Relaxed structures from a DFT study of Ta at the coincidence interface of Mo(001) with TiN(001)

They can include metastable forms and reference structures, such as a clean host or a free molecule. Learned potentials proposed many of the starting structures, and made any amorphous part.

A slab (Mo74N36TaTi36), relaxed in r2SCAN with the first 26 atoms held:
147
Lattice="6.3013 6.3013 0 -6.3013 6.3013 0 0 0 35.49" pbc="T T F"
Ti 0.128 2.231 12.841
N -2.032 6.373 12.768
Ti 2.118 4.221 12.874
Ti 0.077 6.375 12.884
Ti -2.03 8.482 12.884
Ti 2.101 8.51 12.869
Ti 0.106 10.506 12.869
Ti -2.035 4.213 12.968
N -4.114 4.291 12.956
N 0.045 4.298 12.969
N 4.235 4.281 12.975
N 2.178 6.338 12.975
Ti -4.191 6.37 12.968
Ti 4.269 6.372 12.971
N 0.043 8.448 12.971
N -4.107 8.45 12.969
N 0.029 0.049 13.082
N -2.054 2.132 13.082
Mo -3.588 4.816 15.112
Mo -0.289 4.812 15.117
Mo 2.977 5.08 15.126
Mo -3.592 8.115 15.117
Mo -0.277 8.128 15.126
Mo -0.518 1.585 15.201
Mo 3.044 7.966 15.172
Mo -0.438 11.449 15.172
Ta 0.045 2.148 4.715
N -2.067 4.284 6.533
N 2.183 4.287 6.545
N -4.122 6.338 6.533
N 4.234 6.337 6.547
N 0.058 6.368 6.49
N -2.038 8.463 6.491
N 2.151 8.458 6.507
N 0.053 10.556 6.506
Ti -2.097 2.154 6.574
N 0.055 2.159 6.632
Ti 0.053 4.313 6.576
Ti -6.252 6.307 6.574
Ti -4.094 8.459 6.577
Ti -4.142 4.263 6.681
Ti 4.252 4.26 6.683
Ti -2.045 6.361 6.659
Ti 2.156 6.356 6.683
Ti 0.056 8.461 6.678
Ti 0.052 2.157 8.605
N -2.049 6.357 8.649
N 0.056 0.056 8.684
N -2.049 2.16 8.683
Ti -2.03 4.241 8.673
Ti 2.136 4.24 8.694
N -4.139 4.266 8.679
N 0.054 4.264 8.667
N 4.255 4.264 8.68
Ti -4.164 6.376 8.674
Ti 0.059 6.36 8.681
N 2.16 6.359 8.681
Ti 4.274 6.378 8.695
N -4.141 8.459 8.667
Ti -2.046 8.464 8.681
N 0.058 8.463 8.669
Ti 2.162 8.465 8.703
Ti 0.06 10.567 8.702
N 0.057 2.161 10.785
N -2.044 4.249 10.83
Ti -4.121 4.284 10.787
Ti 0.037 4.268 10.81
N 2.157 4.26 10.807
Ti 4.255 4.295 10.807
Ti -2.056 6.35 10.797
N -4.156 6.361 10.829
N 0.065 6.357 10.808
Ti 2.19 6.359 10.806
Ti -4.137 8.442 10.808
N -2.049 8.471 10.808
Ti 0.046 8.451 10.761
N 2.164 8.463 10.81
N 0.058 10.569 10.809
Ti 0.038 0.07 10.87
Ti -2.034 2.142 10.87
N 4.263 6.367 10.853
Mo 1.238 3.345 16.616
Mo -1.917 6.489 16.564
Mo 1.221 6.497 16.613
Mo -1.91 9.626 16.61
Mo 1.229 9.636 16.625
Mo -1.913 3.363 16.653
Mo -5.043 6.494 16.653
Mo 4.379 6.484 16.804
Mo -3.486 4.921 18.234
Mo -0.343 4.929 18.229
Mo 2.796 4.904 18.232
Mo -3.48 8.065 18.231
Mo -0.349 8.058 18.227
Mo 2.789 8.075 18.247
Mo -0.33 1.776 18.258
Mo -0.333 11.198 18.251
Mo -1.918 3.348 19.804
Mo 1.233 3.34 19.794
Mo -5.061 6.489 19.8
Mo -1.919 6.491 19.77
Mo 1.224 6.487 19.797
Mo -1.922 9.633 19.788
Mo 1.231 9.64 19.807
Mo 4.383 6.489 19.853
Mo -0.344 1.765 21.392
Mo -3.495 4.914 21.382
Mo -0.345 4.916 21.38
Mo 2.803 4.912 21.384
Mo -3.494 8.064 21.383
Mo -0.349 8.063 21.375
Mo 2.806 8.065 21.384
Mo -0.344 11.213 21.39
Mo 1.229 3.34 22.943
Mo -5.073 6.487 22.945
Mo -1.923 3.337 22.96
Mo -1.921 6.488 22.95
Mo 1.23 6.491 22.977
Mo 4.379 6.488 22.975
Mo -1.921 9.64 22.954
Mo 1.228 9.636 22.979
Mo -0.368 1.764 24.528
Mo -3.494 4.898 24.528
Mo -0.352 4.93 24.527
Mo 2.804 4.926 24.525
Mo -3.474 8.062 24.528
Mo -0.338 8.062 24.511
Mo 2.792 8.064 24.512
Mo -0.35 11.198 24.527
Mo -1.945 3.328 26.143
Mo 1.228 3.348 26.066
Mo -5.074 6.476 26.065
Mo -1.904 6.497 26.14
Mo 4.355 6.497 26.143
Mo -1.901 9.628 26.137
Mo 1.226 6.505 26.176
Mo 1.227 9.62 26.178
Mo -0.478 8.062 27.526
Mo 2.92 8.062 27.524
Mo -0.259 1.765 27.649
Mo -0.282 4.822 27.593
Mo 2.731 4.81 27.595
Mo -3.566 5.006 27.595
Mo -3.585 8.061 27.648
Mo -0.28 11.31 27.596
Mo 1.224 3.353 28.992
Mo -5.074 6.473 28.99

A slab (Mo74N36TaTi36), relaxed in r2SCAN with the first 26 atoms held:
147
Lattice="6.3013 6.3013 0 -6.3013 6.3013 0 0 0 35.49" pbc="T T F"
Ti 0.128 2.231 12.841
N -2.032 6.373 12.768
Ti 2.118 4.221 12.874
Ti 0.077 6.375 12.884
Ti -2.03 8.482 12.884
Ti 2.101 8.51 12.869
Ti 0.106 10.506 12.869
Ti -2.035 4.213 12.968
N -4.114 4.291 12.956
N 0.045 4.298 12.969
N 4.235 4.281 12.975
N 2.178 6.338 12.975
Ti -4.191 6.37 12.968
Ti 4.269 6.372 12.971
N 0.043 8.448 12.971
N -4.107 8.45 12.969
N 0.029 0.049 13.082
N -2.054 2.132 13.082
Mo -3.588 4.816 15.112
Mo -0.289 4.812 15.117
Mo 2.977 5.08 15.126
Mo -3.592 8.115 15.117
Mo -0.277 8.128 15.126
Mo -0.518 1.585 15.201
Mo 3.044 7.966 15.172
Mo -0.438 11.449 15.172
N 0.052 2.157 6.526
N -2.043 4.26 6.495
N 2.16 4.264 6.509
N -4.146 6.363 6.495
N 0.057 6.362 6.498
N 4.257 6.362 6.512
N -2.044 8.463 6.498
N 2.162 8.459 6.517
N 0.053 10.567 6.517
Ti 0.056 0.06 6.684
Ti -2.045 2.162 6.684
Ti 2.157 2.159 6.675
Ti -4.143 4.263 6.677
Ti 0.055 4.263 6.675
Ti 4.256 4.261 6.678
Ti -2.045 6.362 6.652
Ti 2.158 6.361 6.679
Ti 0.055 8.46 6.673
N -2.045 6.361 8.646
N 0.056 0.061 8.691
N -2.043 2.16 8.691
Ti 0.06 2.165 8.717
N 2.158 2.157 8.674
N -4.142 4.264 8.68
Ti -2.045 4.257 8.668
N 0.053 4.263 8.674
Ti 2.15 4.254 8.69
N 4.258 4.262 8.678
Ti -4.149 6.361 8.668
Ti 0.061 6.362 8.676
N 2.157 6.363 8.679
Ti 4.259 6.363 8.691
Ti -2.043 8.466 8.676
N 0.055 8.46 8.669
Ti 2.151 8.468 8.702
Ti 0.062 10.557 8.701
Ti 0.039 0.058 10.831
Ti -2.046 2.144 10.833
N 0.057 2.162 10.809
N -2.043 4.249 10.831
Ti -4.121 4.285 10.79
Ti 0.038 4.279 10.781
N 2.155 4.259 10.807
Ti 4.254 4.294 10.809
Ti -2.058 6.348 10.799
N -4.156 6.362 10.831
N 0.064 6.363 10.81
Ti 2.19 6.358 10.807
Ti -4.126 8.443 10.781
N -2.042 8.47 10.81
Ti 0.047 8.452 10.769
N 2.158 8.463 10.813
N 0.058 10.563 10.813
N 4.263 6.367 10.853
Mo 1.24 3.346 16.613
Mo -1.912 3.366 16.648
Mo -1.917 6.491 16.564
Mo 1.221 6.498 16.609
Mo -1.909 9.628 16.606
Mo 1.23 9.638 16.623
Mo -5.043 6.496 16.651
Mo 4.381 6.487 16.805
Mo -3.485 4.925 18.234
Mo -0.342 4.931 18.231
Mo 2.798 4.906 18.234
Mo -3.479 8.068 18.231
Mo -0.348 8.062 18.229
Mo 2.793 8.079 18.249
Mo -0.329 1.778 18.258
Mo -0.331 11.202 18.25
Mo 1.234 3.344 19.794
Mo -1.918 3.352 19.797
Mo -5.06 6.493 19.8
Mo -1.916 6.496 19.767
Mo 1.226 6.492 19.787
Mo -1.92 9.637 19.782
Mo 1.232 9.644 19.803
Mo 4.384 6.493 19.854
Mo -0.344 1.77 21.396
Mo -3.491 4.917 21.383
Mo -0.343 4.92 21.386
Mo 2.805 4.915 21.39
Mo -3.492 8.068 21.387
Mo -0.347 8.068 21.379
Mo 2.806 8.069 21.389
Mo -0.344 11.217 21.391
Mo -1.916 3.342 22.944
Mo -5.072 6.493 22.949
Mo 1.232 6.495 22.95
Mo -1.924 9.645 22.94
Mo 1.231 3.345 22.952
Mo -1.919 6.493 22.951
Mo 4.38 6.494 22.978
Mo 1.231 9.643 22.973
Mo -0.361 1.77 24.536
Mo -3.49 4.907 24.526
Mo -0.357 4.921 24.531
Mo 2.815 4.917 24.531
Mo -3.477 8.069 24.536
Mo -0.35 8.076 24.521
Mo 2.807 8.076 24.523
Mo -0.349 11.206 24.527
Mo -1.934 3.345 26.133
Mo 1.229 3.34 26.087
Mo -5.071 6.482 26.063
Mo -1.926 6.496 26.14
Mo 1.23 6.504 26.085
Mo 4.385 6.495 26.148
Mo -1.91 9.644 26.132
Mo 1.229 9.644 26.157
Mo -3.513 4.961 27.583
Mo -0.36 8.039 27.579
Mo 2.802 8.03 27.578
Mo -0.32 11.268 27.584
Mo -0.285 1.765 27.667
Mo -0.307 4.9 27.656
Mo 2.759 4.894 27.66
Mo -3.554 8.06 27.666
Mo 1.229 3.355 29.002
Mo -5.069 6.517 28.95
Ta 1.222 6.458 29.027

A slab (Mo73N36TaTi36), relaxed in r2SCAN with the first 26 atoms held:
146
Lattice="6.3013 6.3013 0 -6.3013 6.3013 0 0 0 35.49" pbc="T T F"
Ti 0.128 2.231 12.841
N -2.032 6.373 12.768
Ti 2.118 4.221 12.874
Ti 0.077 6.375 12.884
Ti -2.03 8.482 12.884
Ti 2.101 8.51 12.869
Ti 0.106 10.506 12.869
Ti -2.035 4.213 12.968
N -4.114 4.291 12.956
N 0.045 4.298 12.969
N 4.235 4.281 12.975
N 2.178 6.338 12.975
Ti -4.191 6.37 12.968
Ti 4.269 6.372 12.971
N 0.043 8.448 12.971
N -4.107 8.45 12.969
N 0.029 0.049 13.082
N -2.054 2.132 13.082
Mo -3.588 4.816 15.112
Mo -0.289 4.812 15.117
Mo 2.977 5.08 15.126
Mo -3.592 8.115 15.117
Mo -0.277 8.128 15.126
Mo -0.518 1.585 15.201
Mo 3.044 7.966 15.172
Mo -0.438 11.449 15.172
N 0.052 2.156 6.526
N -2.043 4.259 6.495
N 2.16 4.264 6.509
N -4.146 6.362 6.495
N 0.057 6.362 6.499
N 4.257 6.361 6.512
N -2.044 8.463 6.498
N 2.162 8.458 6.517
N 0.053 10.567 6.518
Ti 0.056 0.059 6.684
Ti -2.044 2.161 6.684
Ti 2.158 2.158 6.675
Ti -4.143 4.262 6.677
Ti 0.055 4.262 6.675
Ti 4.256 4.261 6.679
Ti -2.045 6.361 6.652
Ti 2.158 6.36 6.679
Ti 0.055 8.46 6.673
N -2.045 6.361 8.646
N 0.056 0.06 8.691
N -2.043 2.16 8.691
Ti 0.06 2.164 8.718
N 2.158 2.157 8.674
N -4.142 4.264 8.68
Ti -2.045 4.257 8.668
N 0.053 4.262 8.674
Ti 2.15 4.254 8.69
N 4.259 4.261 8.679
Ti -4.149 6.361 8.668
Ti 0.061 6.362 8.677
N 2.157 6.363 8.679
Ti 4.259 6.363 8.692
Ti -2.043 8.465 8.676
N 0.055 8.46 8.669
Ti 2.152 8.468 8.702
Ti 0.062 10.557 8.701
Ti 0.039 0.058 10.831
Ti -2.046 2.143 10.833
N 0.057 2.162 10.809
N -2.043 4.249 10.832
Ti -4.121 4.285 10.791
Ti 0.038 4.279 10.782
N 2.155 4.259 10.808
Ti 4.254 4.294 10.809
Ti -2.057 6.348 10.799
N -4.156 6.362 10.831
N 0.064 6.363 10.81
Ti 2.19 6.358 10.807
Ti -4.126 8.443 10.781
N -2.042 8.47 10.811
Ti 0.046 8.452 10.769
N 2.158 8.463 10.813
N 0.058 10.563 10.813
N 4.263 6.367 10.853
Mo 1.242 3.347 16.613
Mo -1.913 6.492 16.563
Mo 1.224 6.498 16.612
Mo -1.906 9.628 16.61
Mo 1.232 9.637 16.624
Mo -1.909 3.366 16.65
Mo -5.04 6.496 16.651
Mo 4.383 6.487 16.804
Mo -3.48 4.925 18.234
Mo -0.338 4.93 18.23
Mo 2.801 4.906 18.233
Mo -3.475 8.068 18.232
Mo -0.344 8.061 18.227
Mo -0.327 11.201 18.25
Mo -0.325 1.778 18.258
Mo 2.795 8.078 18.251
Mo 1.239 3.344 19.792
Mo -1.912 3.351 19.8
Mo -5.055 6.492 19.799
Mo -1.912 6.494 19.768
Mo 1.232 6.492 19.794
Mo -1.915 9.637 19.788
Mo 1.238 9.642 19.804
Mo 4.389 6.493 19.851
Mo -0.337 1.769 21.392
Mo -3.486 4.917 21.382
Mo -0.337 4.92 21.383
Mo 2.812 4.917 21.384
Mo -3.485 8.068 21.384
Mo -0.341 8.067 21.376
Mo 2.813 8.069 21.394
Mo -0.336 11.217 21.392
Mo -1.913 3.341 22.949
Mo 1.24 3.346 22.943
Mo -5.063 6.49 22.945
Mo -1.91 6.492 22.951
Mo 1.241 6.498 22.97
Mo 4.389 6.493 22.965
Mo -1.91 9.645 22.955
Mo 1.24 9.639 22.973
Mo -0.349 1.768 24.523
Mo -3.486 4.907 24.524
Mo -0.341 4.935 24.528
Mo 2.813 4.927 24.522
Mo -3.461 8.067 24.529
Mo -0.333 8.067 24.511
Mo 2.805 8.069 24.546
Mo -0.339 11.203 24.529
Mo -1.91 3.35 26.114
Mo 1.248 3.351 26.067
Mo -5.053 6.484 26.067
Mo -1.895 6.506 26.145
Mo 4.39 6.487 26.116
Mo -1.892 9.629 26.144
Mo 1.23 6.502 26.164
Mo 1.231 9.635 26.166
Mo -0.452 8.063 27.52
Mo -0.252 1.77 27.646
Mo -0.275 4.818 27.602
Mo 2.727 4.843 27.59
Mo -3.572 4.983 27.59
Ta 2.972 8.072 27.643
Mo -0.275 11.328 27.604
Mo -3.573 8.068 27.651
Mo 1.23 3.367 28.993
Mo -5.07 6.471 28.992
